Relaxed structures from a DFT study of HCl adsorbed on AlN(0001), with OH on three in four of the top Al atoms and H2O on the rest

They can include metastable forms and reference structures, such as a clean host or a free molecule. Learned potentials proposed many of the starting structures, and made any amorphous part.

A slab (Al48ClH25N48O12), relaxed in r2SCAN+rVV10 with the first 57 atoms held:
134
Lattice="10.7517 0 0 -5.3759 9.3113 0 0 0 28" pbc="T T F"
H 1.787 0.009 5.001
H -0.886 1.552 5
H 1.787 3.095 5.001
H 7.163 3.113 5
H 4.49 4.656 5.001
H 1.786 6.216 5.001
H 7.163 6.199 5.001
H -0.886 7.76 5.001
H 1.787 9.302 5.001
N 7.169 0.002 6.023
N 4.48 1.552 6.023
N 9.854 1.552 6.022
N 1.793 3.105 6.023
N 7.169 3.102 6.023
N -0.896 4.656 6.023
N 4.478 4.656 6.023
N -3.583 6.209 6.023
N 1.793 6.206 6.023
N -0.898 7.76 6.023
N 4.48 7.759 6.023
N -3.583 9.31 6.023
Al 3.62 0.064 6.588
Al 0.896 1.552 6.617
Al 6.199 1.552 6.587
Al 3.621 3.04 6.587
Al -1.756 3.167 6.588
Al 0.823 4.655 6.587
Al 6.272 4.655 6.618
Al -1.755 6.144 6.587
Al 3.62 6.271 6.587
Al 0.896 7.76 6.617
Al 6.199 7.759 6.587
Al 3.621 9.248 6.588
N 3.584 0 8.482
N 8.96 0 8.482
N 0.896 1.552 8.482
N 6.272 1.552 8.482
N -1.792 3.104 8.482
N 3.584 3.104 8.482
N 0.896 4.656 8.482
N 6.272 4.656 8.482
N -1.792 6.207 8.482
N 3.584 6.207 8.482
N -4.48 7.759 8.482
N 0.896 7.759 8.482
Al 1.792 0 9.071
Al 7.168 0 9.071
Al -0.896 1.552 9.071
Al 4.48 1.552 9.071
Al 1.792 3.104 9.071
Al 7.168 3.104 9.071
Al -0.896 4.656 9.071
Al 4.48 4.656 9.071
Al -3.584 6.207 9.071
Al 1.792 6.207 9.071
Al -0.896 7.759 9.071
Al 4.48 7.759 9.071
N 1.784 0.008 10.941
N 9.854 1.553 10.94
N 7.171 6.197 10.95
N 4.48 7.754 10.938
N 7.162 0.001 10.958
N 4.486 1.554 10.959
N 1.8 3.107 10.959
N 7.16 3.111 10.962
N -0.882 4.652 10.956
N 4.482 4.652 10.956
N 1.784 6.211 10.957
N -0.897 7.757 10.953
Al 3.576 0.005 11.544
Al 6.272 7.754 11.54
Al 3.59 9.305 11.549
Al 0.888 1.563 11.558
Al 6.272 1.557 11.583
Al -1.79 3.105 11.558
Al 3.591 3.102 11.596
Al 0.907 4.653 11.596
Al 6.263 4.663 11.592
Al -1.788 6.194 11.564
Al 3.582 6.207 11.563
Al 0.892 7.76 11.572
N 0.873 1.559 13.424
N 8.958 3.102 13.428
N -1.774 6.187 13.445
N 3.576 6.216 13.425
N -4.471 7.756 13.404
N -1.823 9.305 13.416
N 3.589 9.291 13.416
N 6.286 1.557 13.494
N 3.604 3.087 13.489
N 0.922 4.649 13.5
N 6.262 4.672 13.488
N 0.873 7.776 13.464
Al 1.76 0 13.966
Al 9.833 1.539 14.044
Al 7.181 3.124 14.031
Al 4.496 7.745 14.043
Al -0.923 7.757 13.988
Al 1.815 9.305 14.019
Al 4.471 1.513 14.097
Al 1.804 3.069 14.103
Al -0.883 4.63 14.072
Al 4.453 4.68 14.101
Al -3.57 6.228 14.073
Al 1.803 6.226 14.077
O 1.544 0.092 15.804
O 4.448 1.056 15.781
O 9.633 1.326 15.768
O 1.765 2.673 15.82
O 7.378 3.241 15.823
O -1.048 4.391 15.804
O 4.23 4.915 15.812
O -3.303 6.447 15.798
O 1.802 6.497 15.818
O -1.128 7.841 15.805
O 4.701 7.754 15.79
O 2.021 9.09 15.836
H 1.563 1.084 16.043
H -1.998 7.38 16.047
H -1.119 8.842 16.044
H 8.252 0.198 16.125
H 8.207 3.748 16.08
H 2.005 8.095 16.056
H -4.681 8.979 16.091
H 4.521 6.882 16.175
H -0.928 2.091 16.321
H 2.47 5.958 16.267
H 6.683 6.648 16.344
H 2.425 3.05 16.411
H -0.628 4.981 16.435
H 4.781 1.599 16.528
H 4.602 4.343 16.517
H 6.691 3.187 16.602
Cl 5.421 3.034 17.882
